Relaxed structures from a DFT study of the reaction C2H2(g) → C2H2* (addition to dangling bonds; one C atom bonds to each site) at the two atoms of one dimer (bare Ge and bare Ge) on otherwise H-covered Si(001)-2×1

They can include metastable forms and reference structures, such as a clean host or a free molecule. Learned potentials proposed many of the starting structures, and made any amorphous part.

A slab (Ge2H46Si110), relaxed in r2SCAN+rVV10 with the first 64 atoms held:
158
Lattice="15.3748 0 0 0 15.3748 0 0 0 25" pbc="T T F"
H 1.922 0.789 6
H 5.766 0.789 6
H 9.609 0.789 6
H 13.453 0.789 6
H 1.922 3.055 6
H 5.766 3.055 6
H 9.609 3.055 6
H 13.453 3.055 6
H 1.922 4.633 6
H 5.766 4.633 6
H 9.609 4.633 6
H 13.453 4.633 6
H 1.922 6.899 6
H 5.766 6.899 6
H 9.609 6.899 6
H 13.453 6.899 6
H 1.922 8.476 6
H 5.766 8.476 6
H 9.609 8.476 6
H 13.453 8.476 6
H 1.922 10.742 6
H 5.766 10.742 6
H 9.609 10.742 6
H 13.453 10.742 6
H 1.922 12.32 6
H 5.766 12.32 6
H 9.609 12.32 6
H 13.453 12.32 6
H 1.922 14.586 6
H 5.766 14.586 6
H 9.609 14.586 6
H 13.453 14.586 6
Si 1.922 1.922 6.968
Si 5.766 1.922 6.968
Si 9.609 1.922 6.968
Si 13.453 1.922 6.968
Si 1.922 5.766 6.968
Si 5.766 5.766 6.968
Si 9.609 5.766 6.968
Si 13.453 5.766 6.968
Si 1.922 9.609 6.968
Si 5.766 9.609 6.968
Si 9.609 9.609 6.968
Si 13.453 9.609 6.968
Si 1.922 13.453 6.968
Si 5.766 13.453 6.968
Si 9.609 13.453 6.968
Si 13.453 13.453 6.968
Si 0 1.922 8.327
Si 3.844 1.922 8.327
Si 7.687 1.922 8.327
Si 11.531 1.922 8.327
Si 0 5.766 8.327
Si 3.844 5.766 8.327
Si 7.687 5.766 8.327
Si 11.531 5.766 8.327
Si 0 9.609 8.327
Si 3.844 9.609 8.327
Si 7.687 9.609 8.327
Si 11.531 9.609 8.327
Si 0 13.453 8.327
Si 3.844 13.453 8.327
Si 7.687 13.453 8.327
Si 11.531 13.453 8.327
Si 3.878 0 9.685
Si 7.656 0 9.684
Si 11.567 0 9.682
Si 15.344 0 9.682
Si 3.873 3.843 9.682
Si 7.653 3.843 9.682
Si 11.564 3.845 9.686
Si 15.338 3.844 9.685
Si 3.875 7.687 9.684
Si 7.66 7.687 9.686
Si 11.568 7.687 9.687
Si 15.339 7.688 9.685
Si 3.873 11.532 9.682
Si 7.653 11.531 9.683
Si 11.564 11.53 9.685
Si 15.338 11.531 9.685
Si 1.923 0 10.958
Si 9.612 0 10.955
Si 1.919 3.844 10.957
Si 9.605 3.842 10.957
Si 1.92 7.687 10.958
Si 9.613 7.688 10.965
Si 1.919 11.531 10.957
Si 9.605 11.532 10.957
Si 5.768 0 11.127
Si 13.457 0 11.122
Si 5.763 3.838 11.12
Si 13.452 3.848 11.131
Si 5.769 7.687 11.121
Si 13.455 7.687 11.134
Si 5.763 11.537 11.12
Si 13.452 11.526 11.13
Si 1.923 1.922 12.273
Si 9.614 1.92 12.271
Si 1.919 5.765 12.273
Si 9.648 5.766 12.285
Si 1.919 9.609 12.273
Si 9.648 9.609 12.284
Si 1.923 13.453 12.274
Si 9.615 13.455 12.271
Si 5.768 1.922 12.53
Si 13.456 1.921 12.522
Si 5.753 5.763 12.516
Si 13.441 5.766 12.54
Si 5.753 9.612 12.516
Si 13.441 9.609 12.539
Si 5.768 13.453 12.53
Si 13.456 13.454 12.522
Si 0.11 1.922 13.766
Si 3.735 1.922 13.767
Si 7.803 1.917 13.766
Si 11.428 1.922 13.762
Si 7.779 5.705 13.755
Si 0.106 5.766 13.766
Si 3.73 5.764 13.768
Si 11.429 5.82 13.813
Si 0.106 9.608 13.765
Si 3.731 9.611 13.768
Si 11.429 9.555 13.813
Si 7.779 9.668 13.755
Si 0.11 13.453 13.766
Si 3.735 13.453 13.767
Si 7.803 13.458 13.766
Si 11.429 13.453 13.762
Ge 8.745 7.686 14.656
Si 0.718 0 14.986
Si 3.126 0 14.987
Si 8.415 -0.001 14.987
Si 10.823 0 14.982
Si 0.716 3.845 14.986
Si 3.124 3.842 14.988
Si 8.444 3.821 14.993
Si 10.851 3.853 14.976
Si 0.718 7.687 14.986
Si 3.126 7.687 14.986
Si 0.716 11.529 14.986
Si 3.125 11.533 14.987
Si 10.851 11.521 14.976
Si 8.444 11.553 14.992
Ge 11.109 7.688 15.391
H 0.184 0 16.38
H 3.663 0.001 16.38
H 7.878 -0.001 16.381
H 11.358 0.001 16.376
H 0.182 3.843 16.38
H 3.663 3.845 16.38
H 7.891 3.844 16.378
H 11.364 3.826 16.379
H 0.187 7.687 16.381
H 3.666 7.688 16.378
H 0.183 11.531 16.38
H 3.663 11.53 16.38
H 7.891 11.53 16.378
H 11.363 11.549 16.379

A slab (C2Ge2H48Si110), relaxed in r2SCAN+rVV10 with the first 64 atoms held:
162
Lattice="15.3748 0 0 0 15.3748 0 0 0 25" pbc="T T F"
H 1.922 0.789 6
H 5.766 0.789 6
H 9.609 0.789 6
H 13.453 0.789 6
H 1.922 3.055 6
H 5.766 3.055 6
H 9.609 3.055 6
H 13.453 3.055 6
H 1.922 4.633 6
H 5.766 4.633 6
H 9.609 4.633 6
H 13.453 4.633 6
H 1.922 6.899 6
H 5.766 6.899 6
H 9.609 6.899 6
H 13.453 6.899 6
H 1.922 8.476 6
H 5.766 8.476 6
H 9.609 8.476 6
H 13.453 8.476 6
H 1.922 10.742 6
H 5.766 10.742 6
H 9.609 10.742 6
H 13.453 10.742 6
H 1.922 12.32 6
H 5.766 12.32 6
H 9.609 12.32 6
H 13.453 12.32 6
H 1.922 14.586 6
H 5.766 14.586 6
H 9.609 14.586 6
H 13.453 14.586 6
Si 1.922 1.922 6.968
Si 5.766 1.922 6.968
Si 9.609 1.922 6.968
Si 13.453 1.922 6.968
Si 1.922 5.766 6.968
Si 5.766 5.766 6.968
Si 9.609 5.766 6.968
Si 13.453 5.766 6.968
Si 1.922 9.609 6.968
Si 5.766 9.609 6.968
Si 9.609 9.609 6.968
Si 13.453 9.609 6.968
Si 1.922 13.453 6.968
Si 5.766 13.453 6.968
Si 9.609 13.453 6.968
Si 13.453 13.453 6.968
Si 0 1.922 8.327
Si 3.844 1.922 8.327
Si 7.687 1.922 8.327
Si 11.531 1.922 8.327
Si 0 5.766 8.327
Si 3.844 5.766 8.327
Si 7.687 5.766 8.327
Si 11.531 5.766 8.327
Si 0 9.609 8.327
Si 3.844 9.609 8.327
Si 7.687 9.609 8.327
Si 11.531 9.609 8.327
Si 0 13.453 8.327
Si 3.844 13.453 8.327
Si 7.687 13.453 8.327
Si 11.531 13.453 8.327
Si 3.877 0 9.685
Si 7.656 0 9.684
Si 11.566 0 9.683
Si 15.342 0 9.683
Si 3.872 3.842 9.681
Si 7.657 3.844 9.685
Si 11.564 3.844 9.685
Si 15.336 3.844 9.686
Si 3.874 7.687 9.683
Si 7.66 7.688 9.683
Si 11.567 7.687 9.685
Si 15.337 7.687 9.685
Si 3.874 11.532 9.682
Si 7.659 11.531 9.685
Si 11.566 11.532 9.684
Si 15.339 11.531 9.685
Si 1.922 0 10.958
Si 9.611 0 10.957
Si 1.918 3.843 10.957
Si 9.611 3.846 10.963
Si 1.919 7.686 10.957
Si 9.611 7.686 10.96
Si 1.92 11.531 10.957
Si 9.614 11.53 10.961
Si 5.767 -0.001 11.126
Si 13.455 0.001 11.124
Si 5.762 3.836 11.117
Si 13.449 3.851 11.132
Si 5.767 7.686 11.117
Si 13.453 7.688 11.134
Si 5.765 11.536 11.12
Si 13.452 11.527 11.13
Si 1.92 1.922 12.274
Si 9.614 1.921 12.274
Si 1.914 5.765 12.274
Si 9.643 5.77 12.285
Si 1.916 9.609 12.272
Si 9.655 9.605 12.279
Si 1.922 13.453 12.274
Si 9.616 13.454 12.273
Si 5.766 1.921 12.529
Si 13.452 1.923 12.524
Si 5.749 5.76 12.51
Si 13.428 5.769 12.542
Si 5.758 9.61 12.514
Si 13.433 9.609 12.538
Si 5.769 13.453 12.529
Si 13.453 13.454 12.524
Si 7.781 5.708 13.729
Si 7.801 9.662 13.726
Si 0.107 1.922 13.766
Si 3.734 1.921 13.767
Si 7.8 1.913 13.767
Si 11.425 1.926 13.768
Si 0.098 5.766 13.764
Si 3.729 5.761 13.765
Si 11.417 5.846 13.821
Si 11.426 9.539 13.817
Si 0.101 9.609 13.763
Si 3.732 9.61 13.763
Si 0.108 13.453 13.767
Si 3.736 13.454 13.766
Si 7.802 13.455 13.766
Si 11.426 13.452 13.768
Ge 8.627 7.675 14.799
Si 0.717 0 14.986
Si 3.125 0 14.987
Si 10.822 0.002 14.985
Si 0.713 3.846 14.985
Si 3.121 3.842 14.987
Si 8.432 3.828 14.978
Si 10.841 3.866 14.968
Si 0.71 7.688 14.984
Si 3.118 7.685 14.978
Si 0.714 11.528 14.985
Si 3.123 11.532 14.983
Si 8.438 11.543 14.984
Si 10.848 11.513 14.971
Si 8.414 15.372 14.989
Ge 11.102 7.698 15.429
H 0.184 -0.001 16.381
H 3.662 0 16.381
H 11.353 0.001 16.381
H 0.182 3.843 16.38
H 3.66 3.847 16.38
H 11.341 3.837 16.377
H 7.881 3.858 16.369
H 0.187 7.689 16.383
H 3.66 7.689 16.373
H 0.186 11.529 16.381
H 3.665 11.525 16.377
H 7.876 11.513 16.37
H 11.353 11.542 16.377
H 7.874 15.372 16.382
H 6.218 8.853 16.456
C 6.971 8.148 16.727
C 7.807 7.341 17.073
H 8.465 6.63 17.521

A slab (C2Ge2H48Si110), relaxed in r2SCAN+rVV10 with the first 64 atoms held:
162
Lattice="15.3748 0 0 0 15.3748 0 0 0 25" pbc="T T F"
H 1.922 0.789 6
H 5.766 0.789 6
H 9.609 0.789 6
H 13.453 0.789 6
H 1.922 3.055 6
H 5.766 3.055 6
H 9.609 3.055 6
H 13.453 3.055 6
H 1.922 4.633 6
H 5.766 4.633 6
H 9.609 4.633 6
H 13.453 4.633 6
H 1.922 6.899 6
H 5.766 6.899 6
H 9.609 6.899 6
H 13.453 6.899 6
H 1.922 8.476 6
H 5.766 8.476 6
H 9.609 8.476 6
H 13.453 8.476 6
H 1.922 10.742 6
H 5.766 10.742 6
H 9.609 10.742 6
H 13.453 10.742 6
H 1.922 12.32 6
H 5.766 12.32 6
H 9.609 12.32 6
H 13.453 12.32 6
H 1.922 14.586 6
H 5.766 14.586 6
H 9.609 14.586 6
H 13.453 14.586 6
Si 1.922 1.922 6.968
Si 5.766 1.922 6.968
Si 9.609 1.922 6.968
Si 13.453 1.922 6.968
Si 1.922 5.766 6.968
Si 5.766 5.766 6.968
Si 9.609 5.766 6.968
Si 13.453 5.766 6.968
Si 1.922 9.609 6.968
Si 5.766 9.609 6.968
Si 9.609 9.609 6.968
Si 13.453 9.609 6.968
Si 1.922 13.453 6.968
Si 5.766 13.453 6.968
Si 9.609 13.453 6.968
Si 13.453 13.453 6.968
Si 0 1.922 8.327
Si 3.844 1.922 8.327
Si 7.687 1.922 8.327
Si 11.531 1.922 8.327
Si 0 5.766 8.327
Si 3.844 5.766 8.327
Si 7.687 5.766 8.327
Si 11.531 5.766 8.327
Si 0 9.609 8.327
Si 3.844 9.609 8.327
Si 7.687 9.609 8.327
Si 11.531 9.609 8.327
Si 0 13.453 8.327
Si 3.844 13.453 8.327
Si 7.687 13.453 8.327
Si 11.531 13.453 8.327
Si 3.876 0 9.684
Si 7.655 0 9.683
Si 11.566 0 9.682
Si 15.342 0 9.682
Si 3.873 3.843 9.682
Si 7.658 3.844 9.685
Si 11.565 3.844 9.685
Si 15.338 3.844 9.685
Si 3.872 7.687 9.682
Si 7.66 7.687 9.683
Si 11.569 7.687 9.685
Si 15.337 7.687 9.685
Si 3.873 11.532 9.682
Si 7.658 11.53 9.685
Si 11.565 11.531 9.685
Si 15.338 11.531 9.685
Si 1.921 0 10.958
Si 9.611 0 10.955
Si 1.919 3.844 10.958
Si 9.611 3.847 10.964
Si 1.919 7.687 10.957
Si 9.613 7.687 10.959
Si 1.919 11.53 10.958
Si 9.611 11.528 10.963
Si 5.766 0 11.124
Si 13.455 0 11.124
Si 5.764 3.838 11.119
Si 13.451 3.85 11.131
Si 5.766 7.687 11.116
Si 13.454 7.687 11.134
Si 5.764 11.536 11.119
Si 13.451 11.524 11.131
Si 1.921 1.922 12.274
Si 9.616 1.92 12.272
Si 1.916 5.766 12.274
Si 9.652 5.772 12.284
Si 1.916 9.609 12.274
Si 9.653 9.602 12.284
Si 1.921 13.452 12.274
Si 9.615 13.454 12.272
Si 5.764 1.921 12.527
Si 13.453 1.922 12.523
Si 5.75 5.765 12.513
Si 13.432 5.767 12.541
Si 5.75 9.609 12.513
Si 13.432 9.608 12.54
Si 5.765 13.453 12.527
Si 13.453 13.453 12.523
Si 7.789 5.72 13.726
Si 7.79 9.655 13.725
Si 0.108 1.922 13.767
Si 3.733 1.921 13.767
Si 7.799 1.912 13.762
Si 11.426 1.924 13.767
Si 0.1 5.767 13.764
Si 3.729 5.766 13.767
Si 11.425 5.846 13.822
Si 11.426 9.53 13.821
Si 0.101 9.607 13.764
Si 3.729 9.609 13.767
Si 0.108 13.452 13.767
Si 3.734 13.454 13.767
Si 7.799 13.463 13.762
Si 11.426 13.45 13.767
Ge 8.656 7.687 14.81
Si 0.716 0 14.986
Si 3.124 0 14.987
Si 8.415 0 14.989
Si 10.823 0 14.985
Si 0.714 3.847 14.985
Si 3.123 3.843 14.985
Si 8.438 3.83 14.963
Si 10.847 3.866 14.967
Si 0.712 7.687 14.986
Si 3.121 7.687 14.986
Si 0.714 11.528 14.985
Si 3.123 11.532 14.985
Si 8.438 11.544 14.964
Si 10.847 11.509 14.968
Ge 11.11 7.688 15.437
H 0.183 -0.001 16.381
H 3.661 0 16.38
H 7.873 0 16.381
H 11.353 0 16.381
H 0.184 3.843 16.381
H 3.662 3.846 16.379
H 11.339 3.833 16.378
H 7.88 3.859 16.355
H 0.183 7.687 16.382
H 3.661 7.687 16.38
H 0.184 11.531 16.381
H 3.662 11.53 16.379
H 7.878 11.513 16.355
H 11.34 11.542 16.378
C 7.346 7.083 16.92
C 7.326 8.293 16.912
H 7.331 6.018 17.002
H 7.282 9.358 16.976
